Relaxed structures: C2/m NbAs2(20-1) on Pnma Cr3C2(001)

4 cells of NbAs2(20-1) on 6 of Cr3C2(001), with [1-32] along [010]; the film is strained by +0.7% and −3.4% in the plane and +1.0% along its normal. The learned potential PET-MAD placed the film on the substrate, for up to three pairs of terminations. DFT then relaxed up to 6 Å on each side of the interface, with the rest of the substrate held and the rest of the film rigid, and the same atoms of each slab alone.

The interface (48 As, 48 C, 72 Cr and 24 Nb atoms), relaxed in r2SCAN+rVV10:
192
Lattice="8.3694 0 0 0 10.8641 0 0 0 38.4" pbc="T T F"
C 2.088 3.154 7.411
C 4.878 3.154 7.411
C 7.668 3.154 7.411
C 2.088 8.586 7.411
C 4.878 8.586 7.411
C 7.668 8.586 7.411
Cr 0.694 1.8 7.572
Cr 3.484 1.8 7.572
Cr 6.273 1.8 7.572
Cr 0.694 7.232 7.572
Cr 3.484 7.232 7.572
Cr 6.273 7.232 7.572
Cr 0.695 4.395 7.954
Cr 3.485 4.395 7.954
Cr 6.274 4.395 7.954
Cr 0.695 9.827 7.954
Cr 3.485 9.827 7.954
Cr 6.274 9.827 7.954
C 2.09 0.463 8.142
C 4.88 0.463 8.142
C 7.67 0.463 8.142
C 2.09 5.895 8.142
C 4.88 5.895 8.142
C 7.67 5.895 8.142
Cr 2.092 2.804 9.5
Cr 4.882 2.804 9.5
Cr 7.672 2.804 9.5
Cr 2.092 8.236 9.5
Cr 4.882 8.236 9.5
Cr 7.672 8.236 9.5
Cr 0.694 0.763 9.716
Cr 3.484 0.763 9.716
Cr 6.274 0.763 9.716
Cr 0.694 6.195 9.716
Cr 3.484 6.195 9.716
Cr 6.274 6.195 9.716
C 0.697 4.19 9.945
C 3.487 4.19 9.945
C 6.276 4.19 9.945
C 0.697 9.622 9.945
C 3.487 9.622 9.945
C 6.276 9.622 9.945
C 2.091 1.323 11.079
C 4.88 1.323 11.079
C 7.67 1.323 11.079
C 2.091 6.755 11.079
C 4.88 6.755 11.079
C 7.67 6.755 11.079
Cr 2.09 4.733 11.299
Cr 4.88 4.733 11.299
Cr 7.67 4.733 11.299
Cr 2.09 10.165 11.299
Cr 4.88 10.165 11.299
Cr 7.67 10.165 11.299
Cr 0.695 2.659 11.677
Cr 3.485 2.659 11.677
Cr 6.275 2.659 11.677
Cr 0.695 8.091 11.677
Cr 3.485 8.091 11.677
Cr 6.275 8.091 11.677
C 0.699 4.915 12.822
C 3.49 4.912 12.819
C 6.282 4.912 12.824
C 0.689 10.34 12.82
C 3.484 10.34 12.823
C 6.272 10.337 12.819
Cr 2.082 1.021 13.102
Cr 4.873 1.025 13.096
Cr 7.663 1.021 13.097
Cr 2.098 6.466 13.098
Cr 4.894 6.465 13.099
Cr 7.68 6.469 13.096
Cr 2.095 3.767 13.647
Cr 4.888 3.763 13.642
Cr 7.677 3.76 13.641
Cr 2.082 9.204 13.654
Cr 4.879 9.209 13.671
Cr 7.661 9.211 13.673
C 0.689 2.219 13.858
C 3.482 2.218 13.863
C 6.27 2.209 13.861
C 0.7 7.66 13.867
C 3.496 7.653 13.865
C 6.287 7.66 13.867
Cr 0.714 5.344 15.083
Cr 3.523 5.342 15.065
Cr 6.32 5.331 15.09
Cr 0.663 10.739 15.12
Cr 3.454 10.741 15.099
Cr 6.245 10.757 15.147
Cr 2.082 2.045 15.395
Cr 4.872 2.034 15.396
Cr 7.65 2.029 15.395
Cr 2.108 7.483 15.394
Cr 4.901 7.463 15.407
Cr 7.686 7.469 15.408
C 2.117 4.025 15.74
C 4.908 4.02 15.735
C 7.718 4.014 15.737
C 2.061 9.441 15.761
C 4.842 9.409 15.782
C 7.649 9.422 15.797
C 0.648 1.384 16.574
C 3.454 1.355 16.585
C 0.746 6.785 16.565
C 3.541 6.798 16.588
C 6.312 6.764 16.576
C 6.249 1.431 16.681
Cr 0.72 3.416 17.032
Cr 3.511 3.418 17.011
Cr 6.32 3.393 16.956
Cr 4.84 0.138 17.134
Cr 6.246 8.735 17.138
Cr 0.682 8.806 17.105
Cr 3.433 8.764 17.096
Cr 7.607 0.139 17.234
Cr 2.004 0.186 17.2
Cr 2.185 5.623 17.15
Cr 4.947 5.565 17.245
Cr 7.741 5.651 17.303
As 0.399 1.875 19.018
As 6.472 4.514 19.037
As 7.849 7.66 19.037
As 1.377 4.772 19.147
As 4.553 7.339 19.069
As 5.91 10.297 19.131
As 3.654 2.25 19.165
As 2.642 9.915 19.18
Nb 6.254 2.029 19.849
Nb 4.025 4.77 19.834
Nb 2.029 7.451 19.845
Nb 0.095 10.187 19.837
Nb 4.133 0.324 21.016
Nb 8.146 5.769 20.968
Nb 6.18 8.48 20.982
Nb 1.932 3.028 21.064
As 1.574 0.512 21.632
As 7.746 3.241 21.609
As 5.614 5.988 21.578
As 3.625 8.659 21.596
As 6.708 0.157 21.811
As 4.549 2.915 21.798
As 2.362 5.588 21.813
As 0.369 8.281 21.804
As 4.262 0.481 23.729
As 2.16 3.197 23.749
As 0.062 5.921 23.717
As 6.348 8.634 23.723
As 1.015 0.117 23.932
As 7.292 2.833 23.932
As 5.2 5.549 23.932
As 3.107 8.265 23.932
Nb 6.824 0.306 24.538
Nb 4.731 3.022 24.538
Nb 2.639 5.738 24.538
Nb 0.547 8.454 24.538
Nb 2.572 1.347 25.678
Nb 0.48 4.063 25.678
Nb 6.757 6.779 25.678
Nb 4.664 9.495 25.678
As 0.016 1.532 26.283
As 6.293 4.248 26.283
As 4.2 6.964 26.283
As 2.108 9.68 26.283
As 5.139 1.17 26.498
As 3.046 3.886 26.498
As 0.954 6.602 26.498
As 7.231 9.318 26.498
As 2.733 1.481 28.402
As 0.64 4.197 28.402
As 6.917 6.913 28.402
As 4.825 9.629 28.402
As 7.887 1.139 28.6
As 5.795 3.855 28.6
As 3.702 6.571 28.6
As 1.61 9.287 28.6
Nb 5.328 1.327 29.198
Nb 3.236 4.043 29.198
Nb 1.143 6.759 29.198
Nb 7.42 9.475 29.198
Nb 1.044 2.338 30.344
Nb 7.321 5.054 30.344
Nb 5.229 7.77 30.344
Nb 3.136 10.486 30.344
As 6.888 2.551 30.974
As 4.796 5.267 30.974
As 2.703 7.984 30.974
As 0.611 10.7 30.974
As 3.588 2.143 31.117
As 1.496 4.859 31.117
As 7.773 7.575 31.117
As 5.681 10.291 31.117

The strained slab of C2/m NbAs2(20-1) alone (48 As and 24 Nb atoms), relaxed in r2SCAN+rVV10:
72
Lattice="8.3694 0 0 0 10.8641 0 0 0 25.6" pbc="T T F"
As 0.469 1.78 6.844
As 3.717 2.182 6.779
As 6.746 4.496 6.844
As 1.625 4.898 6.779
As 4.654 7.212 6.844
As 7.902 7.614 6.779
As 2.561 9.928 6.844
As 5.809 10.33 6.779
Nb 6.311 2.019 7.547
Nb 4.219 4.735 7.547
Nb 2.127 7.451 7.547
Nb 0.034 10.167 7.547
Nb 4.128 0.325 8.705
Nb 2.036 3.041 8.705
Nb 8.313 5.757 8.705
Nb 6.221 8.473 8.705
As 1.563 0.533 9.26
As 7.84 3.249 9.26
As 5.748 5.965 9.26
As 3.656 8.681 9.26
As 6.719 0.162 9.467
As 4.627 2.878 9.467
As 2.534 5.594 9.467
As 0.442 8.31 9.467
As 4.323 0.472 11.421
As 2.231 3.188 11.421
As 0.139 5.904 11.421
As 6.416 8.62 11.421
As 1.091 0.11 11.62
As 7.369 2.826 11.62
As 5.276 5.542 11.62
As 3.184 8.258 11.62
Nb 6.9 0.299 12.226
Nb 4.808 3.015 12.226
Nb 2.715 5.731 12.226
Nb 0.623 8.447 12.226
Nb 2.648 1.34 13.367
Nb 0.556 4.056 13.367
Nb 6.833 6.772 13.367
Nb 4.741 9.488 13.367
As 0.092 1.525 13.972
As 6.369 4.241 13.972
As 4.277 6.957 13.972
As 2.184 9.673 13.972
As 5.215 1.163 14.186
As 3.123 3.879 14.186
As 1.03 6.595 14.186
As 7.307 9.311 14.186
As 2.809 1.474 16.09
As 0.717 4.19 16.09
As 6.994 6.906 16.09
As 4.901 9.622 16.09
As 7.963 1.131 16.289
As 5.871 3.848 16.289
As 3.779 6.564 16.289
As 1.686 9.28 16.289
Nb 5.405 1.32 16.886
Nb 3.312 4.036 16.886
Nb 1.22 6.752 16.886
Nb 7.497 9.468 16.886
Nb 1.121 2.331 18.032
Nb 7.397 5.047 18.032
Nb 5.305 7.763 18.032
Nb 3.213 10.479 18.032
As 6.965 2.544 18.663
As 4.872 5.26 18.663
As 2.78 7.976 18.663
As 0.688 10.692 18.663
As 3.665 2.136 18.805
As 1.572 4.852 18.805
As 7.849 7.568 18.805
As 5.757 10.284 18.805

The interface (48 As, 48 C, 72 Cr and 24 Nb atoms), relaxed in r2SCAN+rVV10:
192
Lattice="8.3694 0 0 0 10.8641 0 0 0 38.4" pbc="T T F"
Cr 0.7 5.384 7.329
Cr 3.489 5.384 7.329
Cr 6.279 5.384 7.329
Cr 0.7 10.816 7.329
Cr 3.489 10.816 7.329
Cr 6.279 10.816 7.329
Cr 2.088 1.985 7.504
Cr 4.878 1.985 7.504
Cr 7.668 1.985 7.504
Cr 2.088 7.417 7.504
Cr 4.878 7.417 7.504
Cr 7.668 7.417 7.504
C 2.094 4.061 7.754
C 4.884 4.061 7.754
C 7.674 4.061 7.754
C 2.094 9.493 7.754
C 4.884 9.493 7.754
C 7.674 9.493 7.754
C 0.695 1.438 8.784
C 3.485 1.438 8.784
C 6.275 1.438 8.784
C 0.695 6.87 8.784
C 3.485 6.87 8.784
C 6.275 6.87 8.784
Cr 0.698 3.42 8.996
Cr 3.488 3.42 8.996
Cr 6.278 3.42 8.996
Cr 0.698 8.852 8.996
Cr 3.488 8.852 8.996
Cr 6.278 8.852 8.996
Cr 2.093 0.064 9.384
Cr 4.882 0.064 9.384
Cr 7.672 0.064 9.384
Cr 2.093 5.496 9.384
Cr 4.882 5.496 9.384
Cr 7.672 5.496 9.384
C 2.093 3.276 10.563
C 4.883 3.276 10.563
C 7.673 3.276 10.563
C 2.093 8.708 10.563
C 4.883 8.708 10.563
C 7.673 8.708 10.563
Cr 0.698 1.73 10.83
Cr 3.487 1.73 10.83
Cr 6.277 1.73 10.83
Cr 0.698 7.162 10.83
Cr 3.487 7.162 10.83
Cr 6.277 7.162 10.83
Cr 0.697 4.431 11.369
Cr 3.487 4.431 11.369
Cr 6.277 4.431 11.369
Cr 0.697 9.864 11.369
Cr 3.487 9.864 11.369
Cr 6.277 9.864 11.369
C 2.093 0.556 11.634
C 4.883 0.556 11.634
C 7.672 0.556 11.634
C 2.093 5.989 11.634
C 4.883 5.989 11.634
C 7.672 5.989 11.634
Cr 2.091 2.792 12.818
Cr 4.877 2.793 12.823
Cr 7.659 2.796 12.823
Cr 2.092 8.225 12.807
Cr 4.888 8.224 12.803
Cr 7.672 8.228 12.806
Cr 0.695 0.727 13.168
Cr 3.495 0.732 13.167
Cr 6.271 0.732 13.169
Cr 3.48 6.149 13.166
Cr 6.274 6.146 13.174
Cr 0.691 6.15 13.171
C 0.686 4.141 13.38
C 3.479 4.142 13.378
C 6.277 4.147 13.38
C 0.697 9.572 13.382
C 3.49 9.572 13.376
C 6.281 9.572 13.378
C 2.099 1.307 14.486
C 4.88 1.307 14.514
C 7.665 1.312 14.477
C 2.082 6.709 14.494
C 4.878 6.707 14.491
C 7.665 6.721 14.482
Cr 2.069 4.695 14.743
Cr 4.885 10.139 14.725
Cr 7.675 10.148 14.747
Cr 2.099 10.158 14.729
Cr 4.88 4.699 14.751
Cr 7.664 4.713 14.782
Cr 3.491 8.053 14.948
Cr 0.69 2.627 14.992
Cr 3.473 2.649 15.017
Cr 6.276 2.658 15.004
Cr 0.69 8.058 14.965
Cr 6.287 8.052 14.978
C 3.464 4.891 16.198
C 0.718 10.36 16.233
C 3.49 10.373 16.238
C 6.265 10.371 16.23
C 0.672 4.931 16.261
C 6.265 4.896 16.253
Cr 4.889 1.034 16.544
Cr 2.156 0.994 16.629
Cr 7.69 0.985 16.623
Cr 2.09 6.424 16.583
Cr 4.832 6.429 16.583
Cr 7.635 6.437 16.69
C 0.704 2.247 16.925
C 0.683 7.71 16.939
C 3.479 7.737 16.909
Cr 2.088 9.048 16.925
Cr 4.887 9.067 16.933
C 6.271 2.267 16.966
Cr 2.04 3.669 17.027
C 6.258 7.731 16.97
Cr 7.696 9.126 16.984
C 3.487 2.321 17.064
Cr 4.836 3.688 17.116
Cr 7.662 3.652 17.052
As 3.914 5.712 18.908
As 7.832 0.259 18.985
As 2.804 0.713 19.144
As 0.824 3.504 19.209
As 7.232 6.22 19.185
As 5.937 3.055 19.296
As 1.727 8.557 19.289
As 4.966 8.92 19.305
Nb 3.385 3.242 19.883
Nb 1.391 6.023 19.935
Nb 5.391 0.553 19.961
Nb 7.565 8.753 20.021
Nb 1.124 1.55 21.036
Nb 5.378 6.973 21.029
Nb 7.492 4.321 21.089
Nb 3.246 9.736 21.15
As 4.915 4.472 21.649
As 6.973 1.79 21.686
As 2.842 7.213 21.715
As 0.719 9.937 21.733
As 3.712 1.43 21.886
As 1.705 4.116 21.86
As 7.971 6.832 21.898
As 5.852 9.557 21.913
As 1.371 1.723 23.803
As 7.65 4.437 23.817
As 5.564 7.152 23.801
As 3.458 9.865 23.842
As 6.506 1.355 24.017
As 4.414 4.071 24.017
As 2.321 6.787 24.017
As 0.229 9.503 24.017
Nb 3.945 1.544 24.623
Nb 1.853 4.26 24.623
Nb 8.13 6.976 24.623
Nb 6.037 9.692 24.623
Nb 8.063 2.585 25.764
Nb 5.971 5.301 25.764
Nb 3.878 8.017 25.764
Nb 1.786 10.733 25.764
As 7.599 0.054 26.369
As 5.506 2.77 26.369
As 3.414 5.486 26.369
As 1.322 8.202 26.369
As 2.26 2.408 26.584
As 0.168 5.124 26.584
As 6.445 7.84 26.584
As 4.353 10.556 26.584
As 1.947 0.003 28.488
As 8.223 2.719 28.488
As 6.131 5.435 28.488
As 4.039 8.151 28.488
As 5.008 2.376 28.686
As 2.916 5.093 28.686
As 0.824 7.809 28.686
As 7.101 10.524 28.686
Nb 2.45 2.565 29.284
Nb 0.357 5.281 29.284
Nb 6.634 7.997 29.284
Nb 4.542 10.713 29.284
Nb 0.258 0.86 30.43
Nb 6.535 3.576 30.43
Nb 4.442 6.292 30.43
Nb 2.35 9.008 30.43
As 6.102 1.073 31.06
As 4.01 3.789 31.06
As 1.917 6.505 31.06
As 8.194 9.221 31.06
As 2.802 0.665 31.203
As 0.71 3.381 31.203
As 6.987 6.097 31.203
As 4.894 8.813 31.203
